Relaxed surfaces of Hf2WC3 (C2/m)

Miller indices refer to the conventional cell with roughly a = 5.5 Å, b = 9.6 Å, c = 5.5 Å, beta = 109.5°. A slab's termination, or an adsorbate's site, needn't be the most stable one. Unless it was free, the lattice is the bulk crystal's, which may come from another functional.

A (10-1) slab (30 C, 20 Hf and 10 W atoms), relaxed in r2SCAN:
60
Lattice="6.4079 0 0 0 9.5943 0 0 0 24.1258" pbc="T T F"
C 4.867 1.648 7.516
C 1.56 1.666 7.515
C 1.502 4.797 7.501
C 4.921 4.797 7.53
C 1.56 7.929 7.515
C 4.867 7.946 7.516
Hf 0.013 0 7.569
Hf 3.253 0 7.57
Hf 3.228 3.21 7.61
Hf 3.228 6.385 7.61
W 0.017 3.206 7.771
W 0.017 6.388 7.771
C 6.371 0 9.743
C 3.271 0 9.766
W 4.789 1.546 9.836
C 0.015 3.178 9.751
C 3.256 3.178 9.793
C 0.015 6.416 9.751
C 3.256 6.416 9.793
W 4.789 8.048 9.836
Hf 1.659 1.567 9.854
Hf 1.688 4.797 9.866
Hf 4.801 4.797 9.865
Hf 1.659 8.027 9.854
C 4.806 1.614 12.024
C 4.781 4.797 12.039
C 4.806 7.98 12.024
Hf 0.02 0 12.063
Hf 3.224 0 12.063
C 1.642 1.614 12.102
Hf 0.02 3.198 12.063
W 3.224 3.219 12.063
C 1.667 4.797 12.087
Hf 0.02 6.396 12.063
W 3.224 6.375 12.063
C 1.642 7.98 12.102
W 1.658 1.546 14.289
Hf 4.788 1.567 14.272
C 3.191 3.178 14.332
Hf 1.647 4.797 14.261
Hf 4.76 4.797 14.26
C 3.191 6.416 14.332
W 1.658 8.048 14.289
Hf 4.788 8.027 14.272
C 0.076 0 14.382
C 3.177 0 14.36
C 0.025 3.178 14.375
C 0.025 6.416 14.375
W 0.023 3.206 16.355
W 0.023 6.388 16.355
Hf 3.22 3.21 16.516
Hf 3.22 6.385 16.516
Hf 0.027 0 16.557
Hf 3.195 0 16.556
C 1.581 1.648 16.61
C 4.887 1.666 16.611
C 1.527 4.797 16.596
C 4.946 4.797 16.624
C 1.581 7.946 16.61
C 4.887 7.929 16.611

A (131) slab (30 C, 20 Hf and 10 W atoms), relaxed in r2SCAN:
60
Lattice="7.1652 0 0 -2.8934 8.5903 0 0 0 24.1537" pbc="T T F"
C 4.204 1.426 7.538
C 1.427 2.798 7.535
C 5.68 4.357 7.544
C 2.934 5.777 7.504
C -0.114 7.222 7.542
Hf 6.418 2.152 7.598
Hf 3.556 3.591 7.581
Hf 0.648 5.042 7.623
Hf 2.102 7.901 7.624
C -2.822 8.552 7.552
W 2.136 0.72 7.79
W 4.965 6.472 7.792
C 2.15 0.738 9.756
C 6.399 2.183 9.789
C 3.584 3.581 9.772
W 5.696 4.224 9.848
C 0.639 5.031 9.804
C 4.968 6.444 9.764
C 2.078 7.921 9.806
Hf 7.073 0.062 9.908
W 4.328 1.516 9.869
Hf 1.383 2.907 9.875
Hf 2.794 5.729 9.858
Hf -0.014 7.163 9.878
C 4.287 1.427 12.029
C -1.422 4.309 12.012
W 0.703 5.06 12.041
C 7.104 0.018 12.141
Hf 2.137 0.727 12.06
Hf 6.423 2.164 12.077
C 1.395 2.9 12.125
Hf 3.545 3.601 12.094
C 2.81 5.756 12.085
Hf 4.977 6.459 12.077
C -0.022 7.161 12.069
W 2.086 7.858 12.112
Hf -1.391 4.265 14.246
W -0.014 0.103 14.306
Hf 4.299 1.42 14.279
W 1.354 2.812 14.285
C 0.71 4.997 14.348
Hf 2.802 5.755 14.276
Hf -0.006 7.188 14.295
C 2.098 0.746 14.382
C -0.717 2.145 14.364
C 3.532 3.59 14.398
C -2.18 6.473 14.389
C 2.149 7.886 14.35
W 3.546 3.607 16.364
W 4.989 6.445 16.361
Hf 0.686 5.017 16.53
Hf 2.14 7.876 16.531
Hf 2.126 0.736 16.573
C 4.255 1.529 16.619
Hf 6.429 2.175 16.555
C 1.478 2.901 16.615
C 5.61 4.366 16.602
C 2.903 5.696 16.612
C -0.146 7.141 16.65
C 4.273 8.56 16.61
